Relaxed structures: Cu7Cd

A uniaxial stress strained Cu7Cd along [001]. Positive strain is tensile. The atoms and the rest of the lattice relaxed, so that the only stress is the imposed one.

Cu7Cd (Fm-3m), -0.75% uniaxial strain along [001], relaxed in r2SCAN (VASP):
{"group": "I4/mmm", "cell": {"a": 5.238, "c": 7.328}, "sites": [["Cd", "2b", 0, 0, 0.5], ["Cu", "2a", 0, 0, 0], ["Cu", "4c", 0, 0.5, 0], ["Cu", "8f", 0.25, 0.25, 0.25]]}

Cu7Cd (Fm-3m), -0.75% uniaxial strain along [001], relaxed in PBEsol (GPAW):
{"group": "I4/mmm", "cell": {"a": 5.218, "c": 7.3}, "sites": [["Cd", "2b", 0, 0, 0.5], ["Cu", "2a", 0, 0, 0], ["Cu", "4c", 0, 0.5, 0], ["Cu", "8f", 0.25, 0.25, 0.25]]}

Cu7Cd (Fm-3m), +0.75% uniaxial strain along [001], relaxed in r2SCAN (VASP):
{"group": "I4/mmm", "cell": {"a": 5.206, "c": 7.439}, "sites": [["Cd", "2b", 0, 0, 0.5], ["Cu", "2a", 0, 0, 0], ["Cu", "4c", 0, 0.5, 0], ["Cu", "8f", 0.25, 0.25, 0.25]]}

Cu7Cd (Fm-3m), +0.75% uniaxial strain along [001], relaxed in PBEsol (GPAW):
{"group": "I4/mmm", "cell": {"a": 5.185, "c": 7.411}, "sites": [["Cd", "2b", 0, 0, 0.5], ["Cu", "2a", 0, 0, 0], ["Cu", "4c", 0, 0.5, 0], ["Cu", "8f", 0.25, 0.25, 0.25]]}

Cu7Cd (Fm-3m), +1.5% uniaxial strain along [001], relaxed in r2SCAN (VASP):
{"group": "I4/mmm", "cell": {"a": 5.19, "c": 7.494}, "sites": [["Cd", "2b", 0, 0, 0.5], ["Cu", "2a", 0, 0, 0], ["Cu", "4c", 0, 0.5, 0], ["Cu", "8f", 0.25, 0.25, 0.25]]}

Cu7Cd (Fm-3m), +1.5% uniaxial strain along [001], relaxed in PBEsol (GPAW):
{"group": "I4/mmm", "cell": {"a": 5.169, "c": 7.466}, "sites": [["Cd", "2b", 0, 0, 0.5], ["Cu", "2a", 0, 0, 0], ["Cu", "4c", 0, 0.5, 0], ["Cu", "8f", 0.25, 0.25, 0.25]]}

Cu7Cd (Fm-3m), +1.5% uniaxial strain along [001], other dimensions held, relaxed in r2SCAN (VASP):
{"group": "I4/mmm", "cell": {"a": 5.221, "c": 7.494}, "sites": [["Cd", "2b", 0, 0, 0.5], ["Cu", "2a", 0, 0, 0], ["Cu", "4c", 0, 0.5, 0], ["Cu", "8f", 0.25, 0.25, 0.25]]}

Cu7Cd (Fm-3m), +1.5% uniaxial strain along [001], other dimensions held, relaxed in PBEsol (GPAW):
{"group": "I4/mmm", "cell": {"a": 5.201, "c": 7.466}, "sites": [["Cd", "2b", 0, 0, 0.5], ["Cu", "2a", 0, 0, 0], ["Cu", "4c", 0, 0.5, 0], ["Cu", "8f", 0.25, 0.25, 0.25]]}
